MnZnCr3AlSe8 (R3m)

This crystal was modelled from Mn2Cr3AlSe8 (R-3m; itself a constructed crystal) by replacing 50% of the Mn by Zn in an ordered pattern.

How was it computed?
Structure relaxed by HSE06 in the program VASP. Relaxed separately: r2SCAN (VASP).

Computing times, on virtual CPUs of a shared Intel Xeon server
Method | k-points | One run
HSE06 (VASP) | 2×2×2 | not given
r2SCAN (VASP) | 5×5×5 | not given
MS-PBEl (VASP) | 5×5×5 | not given
HSE12 (VASP) | 2×2×2 | not given
PBEsol+DMFT (w2dynamics) | 6×6×6 | 29 min on 8 CPUs
One run is the wall time to compute the 14-atom cell from scratch, at fixed geometry with those k-points, plus any analysis of its bands, orbitals and charges, which differs between methods. Semilocal runs correct the energies, forces and stresses of HSE06 (VASP) and HSE12 (VASP) for a coarse k-mesh, and a single run's time leaves them out. DMFT's k-points and times are for primitive cells, which can have fewer atoms, and one run covers its bands and all the iterations of its loop.

The formation energy's elemental references include antiferromagnetic fcc Mn. The HSE06 k-mesh is coarse, which can put its gap about 0.05 eV off. Bulk MnZnCr3AlSe8 was computed with parallel spins. At its relaxed geometry under PBEsol, the lower of two antiparallel starts ends within 15 meV per magnetic atom, so the true order is left open.

What does the calculation predict?
Band gap (eV): HSE06 gives 1.27, r2SCAN gives 0.69
Formation energy (eV/atom): HSE06 gives −0.944, r2SCAN gives −0.903
Spin moment per atom (μB): HSE06 gives 1.00, r2SCAN gives 1.00
Volume per atom (Å³): HSE06 gives 21.42, r2SCAN gives 21.30

In HSE06 the valence edge is mainly Se p; the conduction edge is mainly Cr d. LDA in the program VASP disagrees on the band gap, giving 0.14 eV. PBEsol in the program GPAW disagrees on the band gap, giving 0.16 eV. Dynamical mean-field theory (PBEsol+DMFT in w2dynamics; U = 4.5 eV and J = 0.7 eV on Cr d; U = 6 eV and J = 0.76 eV on Mn d; a static U of 3 eV on Se p) describes the paramagnet at 600 K. Such results depend on U and J, and a gap is typically 0.6 eV off. The paramagnet is an insulator, whose states are 40% Cr and Mn d just below the gap and 57% just above. It has a gap of about 1.0 eV and unscreened d moments of up to 4.8 μB.

What is known of its stability?
At 0 K, the machine-learned potential MACE-MPA-0 finds no imaginary vibration at the zone centre.

Where are the atoms?
The crystal is trigonal (R3m). Its primitive cell in extended XYZ format, in Å:
14
Lattice="3.7618 2.1719 6.1159 -3.7618 2.1719 6.1159 0 -4.3438 6.1159" pbc="T T T"
Al 0 0 0.004
Cr 0 -2.173 3.059
Cr 1.882 1.086 3.059
Cr -1.882 1.086 3.059
Zn 0 0 6.896
Mn 0 0 11.45
Se 0 0 4.406
Se 0 0 13.969
Se -2.035 1.175 7.704
Se 2.057 -1.188 10.633
Se 0 -2.349 7.704
Se 0 2.376 10.633
Se 2.035 1.175 7.704
Se -2.057 -1.188 10.633